Relaxed crystal structures

Ni2MnTeO6 (R3), relaxed in r2SCAN+U:
{"group": "R3", "cell": {"a": 5.226, "c": 13.689}, "sites": [["Ni", "3a", 0, 0, 0], ["Mn", "3a", 0, 0, 0.4889], ["Ni", "3a", 0, 0, 0.7064], ["Te", "3a", 0, 0, 0.2039], ["O", "9b", 0.0311, 0.333, 0.2736], ["O", "9b", 0.06, 0.69, 0.7763]]}

CoMnFe2O6 (R3), relaxed in r2SCAN+U:
{"group": "R3", "cell": {"a": 5.011, "c": 13.638}, "sites": [["Co", "3a", 0, 0, 0], ["Fe", "3a", 0, 0, 0.5071], ["Fe", "3a", 0, 0, 0.7162], ["Mn", "3a", 0, 0, 0.208], ["O", "9b", 0.0415, 0.3428, 0.2755], ["O", "9b", 0.0348, 0.673, 0.7816]]}

CoMnFe2O6 (R3), relaxed in HSE06:
{"group": "R3", "cell": {"a": 4.988, "c": 13.611}, "sites": [["Co", "3a", 0, 0, 0], ["Fe", "3a", 0, 0, 0.507], ["Fe", "3a", 0, 0, 0.7163], ["Mn", "3a", 0, 0, 0.2079], ["O", "9b", 0.0421, 0.3407, 0.2751], ["O", "9b", 0.0352, 0.6742, 0.782]]}

NaSrMnRuO6 (P1), relaxed in r2SCAN+U:
{"group": "P1", "cell": {"a": 5.363, "b": 5.367, "c": 5.368, "alpha": 119.8, "beta": 90.01, "gamma": 119.82}, "sites": [["Na", "1a", 0, 0, 0], ["Sr", "1a", 0.4915, 0.9949, 0.4903], ["Mn", "1a", 0.7435, 0.4962, 0.2435], ["Ru", "1a", 0.2435, 0.4962, 0.7424], ["O", "1a", 0.0108, 0.9906, 0.4582], ["O", "1a", 0.0185, 0.4834, 0.4455], ["O", "1a", 0.4533, 0.4846, 0.0246], ["O", "1a", 0.4651, 0.0033, 0.0169], ["O", "1a", 0.5658, 0.5599, 0.5605], ["O", "1a", 0.9393, 0.4614, 0.9427]]}

MnFeCrTcO6 (R3), relaxed in r2SCAN+U:
{"group": "R3", "cell": {"a": 5.142, "c": 13.743}, "sites": [["Mn", "3a", 0, 0, 0], ["Fe", "3a", 0, 0, 0.505], ["Cr", "3a", 0, 0, 0.7104], ["Tc", "3a", 0, 0, 0.2089], ["O", "9b", 0.0524, 0.3588, 0.2815], ["O", "9b", 0.0261, 0.681, 0.7833]]}

MgMnReTcO6 (P1), relaxed in r2SCAN+U:
{"group": "P1", "cell": {"a": 4.953, "b": 4.982, "c": 5.599, "alpha": 66.91, "beta": 65.38, "gamma": 63.56}, "sites": [["Mg", "1a", 0, 0, 0], ["Mn", "1a", 0.7179, 0.7092, 0.8532], ["Re", "1a", 0.2214, 0.2122, 0.4099], ["Tc", "1a", 0.4997, 0.4943, 0.4483], ["O", "1a", 0.1322, 0.8042, 0.6503], ["O", "1a", 0.2984, 0.6, 0.1599], ["O", "1a", 0.3974, 0.1129, 0.7051], ["O", "1a", 0.5938, 0.9083, 0.2097], ["O", "1a", 0.8026, 0.3922, 0.6652], ["O", "1a", 0.9249, 0.2849, 0.2072]]}

CoMnFeOsO6 (R3), relaxed in r2SCAN+U:
{"group": "R3", "cell": {"a": 5.192, "c": 13.666}, "sites": [["Mn", "3a", 0, 0, 0], ["Co", "3a", 0, 0, 0.5054], ["Os", "3a", 0, 0, 0.7155], ["Fe", "3a", 0, 0, 0.2203], ["O", "9b", 0.0544, 0.357, 0.2871], ["O", "9b", 0.0365, 0.6993, 0.7867]]}

CoMnFeRuO6 (R3), relaxed in r2SCAN+U:
{"group": "R3", "cell": {"a": 5.137, "c": 13.758}, "sites": [["Mn", "3a", 0, 0, 0], ["Co", "3a", 0, 0, 0.5005], ["Ru", "3a", 0, 0, 0.7086], ["Fe", "3a", 0, 0, 0.213], ["O", "9b", 0.0463, 0.356, 0.2785], ["O", "9b", 0.0352, 0.6935, 0.777]]}

Bi2MnFeO6 (P1), relaxed in r2SCAN+U:
{"group": "P1", "cell": {"a": 5.409, "b": 5.507, "c": 5.667, "alpha": 118.32, "beta": 117.63, "gamma": 90.48}, "sites": [["Bi", "1a", 0, 0, 0], ["Bi", "1a", 0.4765, 0.4916, 0.9883], ["Mn", "1a", 0.7143, 0.1523, 0.4293], ["Fe", "1a", 0.2071, 0.664, 0.434], ["O", "1a", 0.0321, 0.3747, 0.9301], ["O", "1a", 0.3708, 0.8398, 0.8823], ["O", "1a", 0.4124, 0.3323, 0.4236], ["O", "1a", 0.5192, 0.849, 0.428], ["O", "1a", 0.8702, 0.3615, 0.3148], ["O", "1a", 0.9395, 0.887, 0.3316]]}

CoMnFe2O6 (R3), relaxed in r2SCAN+U:
{"group": "R3", "cell": {"a": 5.037, "c": 13.494}, "sites": [["Co", "3a", 0, 0, 0], ["Fe", "3a", 0, 0, 0.4957], ["Mn", "3a", 0, 0, 0.7029], ["Fe", "3a", 0, 0, 0.2124], ["O", "9b", 0.0498, 0.3677, 0.2767], ["O", "9b", 0.0277, 0.6901, 0.7737]]}

CoMnFe2O6 (Ibca), relaxed in r2SCAN+U:
{"group": "Ibca", "cell": {"a": 9.409, "b": 9.379, "c": 9.251}, "sites": [["Mn", "8b", 0.25, 0.25, 0.25], ["Co", "8c", 0.4668, 0, 0.25], ["Fe", "8d", 0.25, 0.4639, 0], ["Fe", "8e", 0, 0.25, 0.4609], ["O", "16f", 0.3819, 0.167, 0.3836], ["O", "16f", 0.3784, 0.3843, 0.16], ["O", "16f", 0.1612, 0.3799, 0.3873]]}
